Relaxed structures: Fdd2 Sr3As4(010) on I41/amd TiO2(112)

2 cells of Sr3As4(010) on 3 of TiO2(112), with [101] along [3-1-1]; the film is strained by +3.4% and −4.7% in the plane and +0.7% along its normal. The learned potential PET-MAD placed the film on the substrate, for up to three pairs of terminations. DFT then relaxed up to 6 Å on each side of the interface, with the rest of the substrate held and the rest of the film rigid, and the same atoms of each slab alone.

The interface (40 As, 96 O, 30 Sr and 48 Ti atoms), relaxed in r2SCAN+rVV10:
214
Lattice="5.3533 5.4594 0 -10.7065 5.4594 0 0 0 56" pbc="T T F"
O -0.078 2.22 7.619
O -6.616 4.95 7.621
O -1.263 4.95 7.621
O 4.09 4.95 7.621
O -5.431 7.679 7.619
O -0.078 7.679 7.619
Ti -1.125 1.005 8.607
Ti -5.57 3.733 8.606
Ti -0.217 3.733 8.606
Ti -6.478 6.464 8.607
Ti -1.125 6.464 8.607
Ti -5.57 9.193 8.606
O 0.067 0.151 9.6
O -1.406 2.88 9.601
O -5.286 5.611 9.6
O 0.067 5.611 9.6
O -6.759 8.339 9.601
O -1.406 8.339 9.601
O -4.019 3.515 9.863
O 1.334 3.515 9.863
O -8.027 6.245 9.861
O -2.674 6.245 9.861
O 2.68 6.245 9.861
O -4.019 8.975 9.863
Ti -2.759 2.453 10.889
Ti -9.287 5.182 10.885
Ti -3.934 5.182 10.885
Ti 1.419 5.182 10.885
Ti -8.112 7.912 10.889
Ti -2.759 7.912 10.889
O 1.326 1.464 11.854
O -8.019 4.193 11.856
O -2.665 4.193 11.856
O 2.688 4.193 11.856
O -4.028 6.923 11.854
O 1.326 6.923 11.854
O -1.363 2.121 12.239
O -5.33 4.851 12.238
O 0.023 4.851 12.238
O -6.716 7.58 12.239
O -1.363 7.58 12.239
O -5.33 10.311 12.238
Ti 0 1.102 13.2
Ti -6.692 3.832 13.2
Ti -1.338 3.832 13.2
Ti -5.353 6.561 13.2
Ti 0 6.562 13.2
Ti -6.692 9.291 13.2
O -5.353 2.831 14.173
O 0 2.831 14.173
O -6.692 5.561 14.173
O -1.338 5.561 14.173
O 4.015 5.561 14.173
O -5.353 8.291 14.173
O -2.677 3.52 14.56
O 2.677 3.52 14.56
O -9.368 6.25 14.56
O -4.015 6.25 14.56
O 1.338 6.249 14.56
O -2.677 8.979 14.56
Ti -4.015 2.519 15.533
Ti 1.338 2.519 15.533
Ti -8.03 5.249 15.533
Ti -2.677 5.249 15.533
Ti 2.677 5.249 15.533
Ti -4.015 7.979 15.533
O -2.677 1.519 16.506
O -4.015 4.249 16.506
O 1.338 4.249 16.506
O -8.03 6.979 16.506
O -2.677 6.979 16.506
O -4.015 9.708 16.506
O 0 2.208 16.893
O -6.692 4.937 16.893
O -1.338 4.937 16.893
O 4.015 4.937 16.893
O -5.353 7.667 16.893
O 0 7.667 16.893
Ti -1.338 1.207 17.866
Ti -5.353 3.937 17.866
Ti 0 3.937 17.866
Ti -6.692 6.667 17.866
Ti -1.338 6.667 17.866
Ti -5.353 9.396 17.866
O 0 0.207 18.839
O -1.338 2.937 18.839
O -5.353 5.666 18.839
O 0 5.666 18.839
O -6.692 8.396 18.839
O -1.338 8.396 18.839
O -4.015 3.625 19.226
O 1.338 3.625 19.226
O -8.03 6.355 19.226
O -2.677 6.355 19.226
O 2.677 6.355 19.226
O -4.015 9.084 19.226
Ti -2.677 2.625 20.199
Ti -9.368 5.354 20.199
Ti -4.015 5.354 20.199
Ti 1.338 5.354 20.199
Ti -8.03 8.084 20.199
Ti -2.677 8.084 20.199
O -4.091 7.104 21.09
O 1.305 1.601 21.167
O -7.993 4.349 21.154
O 2.685 4.324 21.166
O -2.673 4.354 21.224
O 1.38 7.069 21.252
O -1.297 2.333 21.505
O -5.355 5.026 21.592
O 0.059 5.026 21.619
O -6.723 7.724 21.571
O -1.312 7.737 21.616
O -5.314 10.398 21.557
Ti -0.084 1.259 22.477
Ti -6.697 4.02 22.525
Ti -1.254 4.022 22.502
Ti -5.431 6.767 22.484
Ti -6.643 9.484 22.514
Ti 0.054 6.809 22.619
O 3.854 5.711 23.314
O -0.07 2.897 23.572
O -5.45 3.026 23.646
O -6.617 5.714 23.634
O -1.194 5.685 23.596
O -3.87 6.583 23.559
O -5.436 8.441 23.656
O -9.466 6.274 23.789
O -2.758 9.151 23.778
O 2.66 3.567 23.875
O -2.589 3.658 23.945
O 1.362 6.609 24.101
Ti -2.846 5.597 24.55
Ti 1.392 2.733 24.846
Ti 2.528 5.322 24.79
Ti -8.169 5.54 24.762
Ti -3.974 2.989 24.891
Ti -3.903 8.259 24.887
O -4.206 4.675 25.55
O -2.779 6.974 25.767
O 1.227 4.234 25.857
O 3.685 5.802 25.92
O -8.346 6.981 25.874
O -3.654 9.778 25.962
As -3.125 2.263 27.383
Sr -5.41 10.601 27.417
As -5.607 7.519 27.58
Sr -3.413 5.484 27.7
Sr 0.845 5.147 28.321
As 1.185 2.077 28.977
Sr -7.155 5.298 29.049
As -1.488 7.505 28.977
As -4.654 3.133 29.136
As -7.228 8.572 29.078
Sr -1.714 2.357 30.349
As -9.99 5.618 30.443
As -1.855 5.556 30.442
Sr -4.32 7.88 30.49
Sr 2.347 2.429 31.98
As -5.948 5.607 32.042
As 2.072 5.619 32.023
Sr -0.291 7.792 31.982
As -0.531 3.075 33.373
Sr -3.094 5.274 33.442
Sr 4.936 5.274 33.442
As -3.208 8.535 33.373
As -2.841 2.092 33.46
As -5.518 7.551 33.46
As 1.169 2.046 34.883
As -1.507 7.506 34.883
Sr -6.968 5.207 34.99
Sr 1.062 5.207 34.99
Sr -1.62 2.483 36.423
Sr -4.297 7.943 36.423
As -4.181 4.784 36.537
As 3.848 4.784 36.537
As -8.199 4.832 37.949
As -0.169 4.832 37.949
Sr 2.256 2.55 37.973
As -5.888 5.808 38.042
As 2.142 5.808 38.042
Sr -0.421 8.009 37.973
As -0.575 2.877 39.389
Sr -2.969 5.102 39.442
As -3.252 8.337 39.389
Sr -5.645 10.561 39.442
As -4.583 2.869 41.029
Sr -6.985 5.101 40.983
Sr 1.045 5.101 40.983
As -7.26 8.329 41.029
As -9.899 5.805 42.383
As -1.869 5.805 42.383
Sr -1.756 2.544 42.452
As -4.18 4.821 42.47
As 3.85 4.821 42.47
Sr -4.432 8.004 42.452
As -8.191 4.756 43.858
As -0.162 4.756 43.858
Sr 2.418 2.468 44
Sr -0.259 7.927 44
Sr -2.999 5.226 45.429
Sr 5.03 5.226 45.429
As -2.806 2.051 45.551
As -5.483 7.511 45.551
Sr -7.207 5.268 46.781
Sr 0.823 5.268 46.781
As 1.276 2.101 46.965
As -1.401 7.561 46.965
As -4.475 3.037 47.185
As -7.152 8.496 47.185
Sr -1.507 2.543 48.318
Sr -4.184 8.002 48.318
As -10.001 5.655 48.395
As -1.972 5.655 48.395

The strained slab of Fdd2 Sr3As4(010) alone (40 As and 30 Sr atoms), relaxed in r2SCAN+rVV10:
70
Lattice="5.3533 5.4594 0 -10.7065 5.4594 0 0 0 34.56" pbc="T T F"
Sr -3.285 5.28 6.829
Sr 4.745 5.28 6.828
As -2.852 2.118 6.853
As -5.529 7.577 6.853
As 1.19 2.08 8.14
As -1.487 7.539 8.14
As -4.549 3.023 8.429
Sr -7.084 5.318 8.415
Sr 0.947 5.318 8.414
As -7.226 8.482 8.429
As -10.015 5.634 9.654
As -1.985 5.634 9.654
Sr -1.632 2.421 9.759
Sr -4.309 7.88 9.759
Sr -8.357 7.816 11.3
Sr -0.327 7.816 11.3
As -5.945 5.597 11.378
As 2.085 5.597 11.378
As -0.538 3.086 12.69
As -3.215 8.545 12.69
As -2.848 2.102 12.778
Sr -3.101 5.284 12.759
Sr 4.929 5.284 12.759
As -5.525 7.561 12.778
As 1.162 2.057 14.2
As -1.514 7.516 14.2
Sr -6.975 5.217 14.307
Sr 1.055 5.217 14.307
Sr -1.627 2.494 15.74
Sr -4.303 7.953 15.74
As -4.188 4.794 15.854
As 3.841 4.794 15.854
Sr 2.249 2.56 17.29
As -8.205 4.843 17.267
As -0.176 4.843 17.267
Sr -0.427 8.019 17.29
As -5.895 5.819 17.36
As 2.135 5.819 17.36
As -0.582 2.888 18.706
As -3.259 8.347 18.706
Sr -2.975 5.112 18.759
Sr -5.652 10.571 18.759
As -4.59 2.88 20.347
Sr -6.992 5.111 20.3
Sr 1.038 5.111 20.3
As -7.267 8.339 20.347
As -9.906 5.815 21.7
As -1.876 5.815 21.7
Sr -1.763 2.554 21.769
As -4.186 4.832 21.788
As 3.843 4.832 21.788
Sr -4.439 8.014 21.769
As -8.198 4.766 23.176
As -0.169 4.766 23.176
Sr 2.411 2.478 23.317
Sr -0.266 7.937 23.317
Sr -3.006 5.236 24.747
Sr 5.024 5.236 24.747
As -2.813 2.062 24.869
As -5.49 7.521 24.869
Sr -7.214 5.278 26.098
Sr 0.816 5.278 26.098
As 1.269 2.111 26.282
As -1.408 7.571 26.282
As -4.482 3.047 26.503
As -7.159 8.506 26.503
Sr -1.514 2.553 27.635
Sr -4.191 8.012 27.635
As -10.008 5.666 27.713
As -1.979 5.666 27.713
